Relaxed structures: Pm-3m CoAl(110) on Fm-3m TaN(100)

5 cells of CoAl(110) on 6 of TaN(100), with [1-1-2] along [01-3]; the film is strained by +4.5% and −1.5% in the plane and +0.0% along its normal. The learned potential PET-MAD placed the film on the substrate, for up to three pairs of terminations. DFT then relaxed up to 6 Å on each side of the interface, with the rest of the substrate held and the rest of the film rigid, and the same atoms of each slab alone.

The interface (30 Al, 30 Co, 36 N and 36 Ta atoms), relaxed in r2SCAN+rVV10:
132
Lattice="3.1032 6.2063 0 -6.2063 6.2063 0 0 0 38.4" pbc="T T F"
N -0.277 3.003 7.265
N -3.381 6.106 7.265
N -0.277 6.106 7.265
N 2.826 6.106 7.265
N -3.381 9.209 7.265
N -0.277 9.209 7.265
Ta -1.831 4.551 7.626
Ta 1.272 4.551 7.626
Ta -4.934 7.654 7.626
Ta -1.831 7.654 7.626
Ta 1.273 7.654 7.626
Ta -1.831 10.757 7.626
Ta -0.238 3.025 9.551
Ta -3.341 6.128 9.551
Ta -0.238 6.128 9.551
Ta 2.865 6.128 9.551
Ta -3.341 9.231 9.551
Ta -0.238 9.231 9.551
N -1.789 4.58 9.802
N 1.314 4.579 9.802
N -4.892 7.683 9.802
N -1.789 7.683 9.802
N 1.314 7.683 9.802
N -1.789 10.786 9.802
N -0.301 3.011 11.806
N -3.404 6.114 11.806
N -0.301 6.114 11.806
N 2.802 6.114 11.806
N -3.404 9.217 11.806
N -0.301 9.217 11.806
Ta -1.844 4.565 12.017
Ta 1.259 4.565 12.017
Ta -4.947 7.668 12.017
Ta -1.844 7.668 12.017
Ta 1.259 7.668 12.017
Ta -1.844 10.771 12.017
Ta -0.453 3.112 14.024
Ta -0.389 6.281 13.998
Ta -0.168 9.192 14.033
N 1.111 4.69 14.134
Ta 2.901 6.05 14.083
Ta -3.496 6.27 14.053
N 1.383 7.534 14.144
Ta -3.458 9.369 14.112
N -1.937 4.763 14.181
N -5.075 7.842 14.157
N -1.934 7.832 14.205
N -1.678 10.684 14.159
N -0.293 3.058 16.289
Ta -1.87 4.523 16.317
Ta 1.329 4.618 16.256
N -0.322 6.139 16.258
N -3.342 6.19 16.33
N 2.629 6.258 16.305
Ta -4.99 7.59 16.296
Ta 1.102 7.823 16.267
N -0.405 9.45 16.253
Ta -1.941 10.971 16.268
Ta -1.72 7.778 16.369
N -3.393 9.25 16.37
N 1.181 4.644 18.345
N -1.794 4.634 18.369
N 1.264 7.736 18.36
N -4.918 7.801 18.411
Ta -0.338 9.15 18.448
N -1.833 10.848 18.436
N -1.901 7.655 18.452
Ta 2.866 6.32 18.562
Ta -3.525 9.363 18.825
Ta -3.289 6.12 18.904
Ta -0.286 3.111 19.026
Ta -0.293 6.162 19.046
Co -1.967 10.847 20.365
Co -2.542 5.932 21.142
Co -4.348 9.489 21.119
Co -0.641 2.129 21.208
Al -2.828 3.397 21.206
Al 2.127 5.826 21.212
Al -4.747 7.083 21.194
Co -0.035 7.088 21.23
Al -2.151 8.347 21.178
Al -0.344 4.606 21.305
Al -3.794 5.21 23.105
Al -3.092 10.192 23.094
Al 0.602 2.736 23.19
Co -1.597 3.979 23.224
Co 0.918 5.222 23.227
Co -5.944 6.478 23.239
Al -1.277 6.47 23.205
Co -3.441 7.704 23.195
Al 1.215 7.707 23.223
Co -0.941 8.922 23.244
Co -0.652 2.136 25.201
Al -2.828 3.357 25.2
Al -0.338 4.599 25.195
Co -2.52 5.835 25.174
Al 2.151 5.84 25.201
Al -4.68 7.086 25.184
Co -0.02 7.062 25.206
Al -2.203 8.321 25.186
Co -4.364 9.569 25.172
Co -1.891 10.806 25.15
Al 0.593 2.737 27.18
Co -1.579 3.979 27.171
Al -3.752 5.22 27.18
Co 0.903 5.22 27.171
Co -5.924 6.462 27.171
Al -1.269 6.461 27.18
Co -3.441 7.703 27.171
Al 1.213 7.702 27.18
Co -0.959 8.944 27.171
Al -3.131 10.185 27.18
Co -0.649 2.117 29.129
Co -2.511 5.841 29.129
Co -0.028 7.082 29.129
Co -4.372 9.565 29.129
Co -1.89 10.806 29.129
Al -2.821 3.358 29.168
Al -0.338 4.599 29.168
Al 2.144 5.84 29.168
Al -4.682 7.082 29.168
Al -2.2 8.323 29.168
Co -1.578 3.978 31.062
Co 0.904 5.219 31.062
Co -5.923 6.46 31.062
Co -3.44 7.702 31.062
Co -0.958 8.943 31.062
Al 0.594 2.738 31.203
Al -3.751 5.221 31.203
Al -1.268 6.462 31.203
Al 1.214 7.703 31.203
Al -3.13 10.186 31.203

The strained slab of Pm-3m CoAl(110) alone (30 Al and 30 Co atoms), relaxed in r2SCAN+rVV10:
60
Lattice="3.1032 6.2063 0 -6.2063 6.2063 0 0 0 24" pbc="T T F"
Al -2.756 3.353 6.949
Al -0.274 4.594 6.949
Al 2.209 5.835 6.949
Al -4.618 7.076 6.949
Al -2.136 8.318 6.949
Co -0.584 2.111 7.111
Co -2.446 5.835 7.111
Co 0.037 7.076 7.111
Co -4.308 9.559 7.111
Co -1.825 10.8 7.111
Al 0.657 2.732 9.007
Co -1.515 3.973 9.034
Al -3.688 5.214 9.007
Co 0.967 5.214 9.034
Co -5.86 6.455 9.034
Al -1.205 6.455 9.007
Co -3.377 7.697 9.034
Al 1.278 7.697 9.007
Co -0.895 8.938 9.034
Al -3.067 10.179 9.007
Co -0.585 2.111 11.009
Al -2.757 3.352 10.999
Al -0.274 4.593 10.998
Co -2.446 5.835 11.009
Al 2.208 5.835 10.999
Al -4.619 7.076 10.998
Co 0.036 7.076 11.009
Al -2.136 8.317 10.998
Co -4.308 9.558 11.009
Co -1.826 10.8 11.009
Al 0.656 2.731 12.997
Co -1.515 3.973 12.988
Al -3.688 5.213 12.997
Co 0.967 5.214 12.988
Co -5.86 6.455 12.988
Al -1.206 6.454 12.997
Co -3.377 7.697 12.988
Al 1.277 7.696 12.997
Co -0.895 8.938 12.988
Al -3.067 10.178 12.997
Co -0.585 2.111 14.946
Co -2.447 5.834 14.946
Co 0.036 7.076 14.946
Co -4.309 9.558 14.946
Co -1.826 10.799 14.946
Al -2.757 3.351 14.986
Al -0.274 4.593 14.986
Al 2.208 5.834 14.986
Al -4.619 7.075 14.986
Al -2.136 8.316 14.986
Co -1.514 3.971 16.88
Co 0.968 5.213 16.88
Co -5.859 6.454 16.88
Co -3.376 7.695 16.88
Co -0.894 8.936 16.88
Al 0.657 2.732 17.02
Al -3.687 5.214 17.02
Al -1.204 6.456 17.02
Al 1.278 7.697 17.02
Al -3.066 10.179 17.02
